Relaxed crystal structures

CuAl3Sb2Se2 (P-4m2), relaxed in r2SCAN:
{"group": "P-4m2", "cell": {"a": 4.182, "c": 11.592}, "sites": [["Cu", "1a", 0, 0, 0], ["Al", "1d", 0, 0, 0.5], ["Al", "2f", 0.5, 0.5, 0.2257], ["Sb", "2g", 0, 0.5, 0.3622], ["Se", "2g", 0, 0.5, 0.8899]]}

CuIn3P2Se2 (P-4m2), relaxed in r2SCAN:
{"group": "P-4m2", "cell": {"a": 4.155, "c": 11.649}, "sites": [["Cu", "1a", 0, 0, 0], ["In", "1d", 0, 0, 0.5], ["In", "2f", 0.5, 0.5, 0.2458], ["P", "2g", 0, 0.5, 0.3725], ["Se", "2g", 0, 0.5, 0.892]]}

CuAl3P2Te2 (P-4m2), relaxed in r2SCAN:
{"group": "P-4m2", "cell": {"a": 4.038, "c": 11.617}, "sites": [["Cu", "1a", 0, 0, 0], ["Al", "1d", 0, 0, 0.5], ["Al", "2f", 0.5, 0.5, 0.2746], ["P", "2g", 0, 0.5, 0.3872], ["Te", "2g", 0, 0.5, 0.8678]]}

CuIn3Sb2Se2 (P-4m2), relaxed in r2SCAN:
{"group": "P-4m2", "cell": {"a": 4.448, "c": 11.997}, "sites": [["Cu", "1a", 0, 0, 0], ["In", "1d", 0, 0, 0.5], ["In", "2f", 0.5, 0.5, 0.2165], ["Sb", "2g", 0, 0.5, 0.358], ["Se", "2g", 0, 0.5, 0.9085]]}
